Relaxed surfaces of YScO3 (Pnma)

Miller indices refer to the conventional cell with roughly a = 5.7 Å, b = 7.9 Å, c = 5.4 Å. A slab's termination, or an adsorbate's site, needn't be the most stable one. Unless it was free, the lattice is the bulk crystal's, which may come from another functional.

A (130) slab (60 O, 20 Sc and 20 Y atoms), relaxed in r2SCAN:
100
Lattice="5.4205 0 0 0 18.8747 0 0 0 27.5418" pbc="T T F"
O 3.312 1.57 7.708
Y 5.198 2.158 8.233
O 4.369 15.572 8.157
O 1.677 6.447 8.368
O 4.735 8.704 8.5
Sc 5.186 17.309 8.526
O 0.747 0.21 8.679
Sc 2.931 7.951 8.664
O 4.718 4.156 8.925
Y 5.256 13.762 8.861
O 1.931 14.037 9.111
Y 2.666 4.74 9.336
O 4.142 11.869 9.308
Sc 2.56 0.884 9.387
O 3.651 17.956 9.506
Sc 5.343 10.273 9.634
O 1.741 9.114 9.695
O 1.625 2.779 9.835
Y 0.294 7.245 10.073
Y 2.776 15.91 10.063
O 3.57 6.718 10.172
O 0.652 16.704 10.24
O 4.33 1.768 10.417
Sc 2.754 12.853 10.572
Sc 0.007 3.635 10.822
O 1.175 11.582 10.758
O 4.347 14.25 10.75
O 1.109 5.371 11.034
Y 5.24 18.747 11.214
O 4.706 9.256 11.252
O 1.926 0.416 11.51
O 3.699 4.341 11.703
Y 2.558 9.837 11.678
O 1.672 14.364 11.847
Sc 5.407 15.602 11.984
O 3.654 16.707 12.02
Sc 2.75 6.163 12.079
O 1.64 7.9 12.245
Y 2.778 2.375 12.326
O 3.442 11.835 12.373
Y 0.146 12.463 12.599
O 0.664 3.003 12.723
O 4.271 0.582 13.093
O 4.338 6.887 13.157
Sc 5.398 8.641 13.172
O 0.977 16.919 13.213
Sc 2.631 18.164 13.158
O 1.003 10.518 13.442
O 4.725 14.416 13.567
Y 5.342 4.949 13.775
Y 2.631 15.075 13.767
O 2.014 5.608 13.975
O 3.713 9.506 14.1
O 3.687 3.105 14.329
O 1.56 0.567 14.449
Sc 5.341 1.86 14.384
Sc 2.688 11.383 14.37
O 1.628 13.137 14.385
O 3.374 17.021 14.819
Y 2.856 7.56 14.943
O 0.732 8.189 15.169
Y 0.068 17.649 15.216
O 4.35 12.124 15.297
O 0.944 3.316 15.522
Sc 0.04 13.861 15.463
Sc 2.697 4.421 15.557
O 4.382 5.66 15.695
O 0.989 15.682 15.839
Y 5.268 10.187 15.864
O 4.636 0.733 16.032
Y 2.53 1.277 16.328
O 1.995 10.768 16.289
O 3.82 14.653 16.508
Sc 2.717 16.388 16.719
O 1.637 5.774 16.792
O 3.886 8.442 16.783
Sc 0.044 7.171 16.97
O 1.62 18.255 17.124
O 3.362 3.32 17.302
O 0.86 13.305 17.37
Y 0.065 4.114 17.479
Y 3.004 12.779 17.469
O 4.335 17.245 17.707
O 4.451 10.91 17.846
Sc 2.633 9.75 17.908
O 0.94 2.067 18.036
Sc 5.271 0.265 18.155
O 1.432 8.154 18.234
Y 5.376 15.284 18.206
O 4.641 5.987 18.43
O 2.008 15.867 18.616
Y 2.545 6.262 18.681
O 3.457 0.939 18.863
Sc 0.221 12.073 18.877
Sc 2.476 2.714 19.015
O 2.024 11.32 19.042
O 4.387 13.577 19.174
Y 2.487 17.866 19.309
O 1.659 4.452 19.385
O 0.601 18.454 19.834
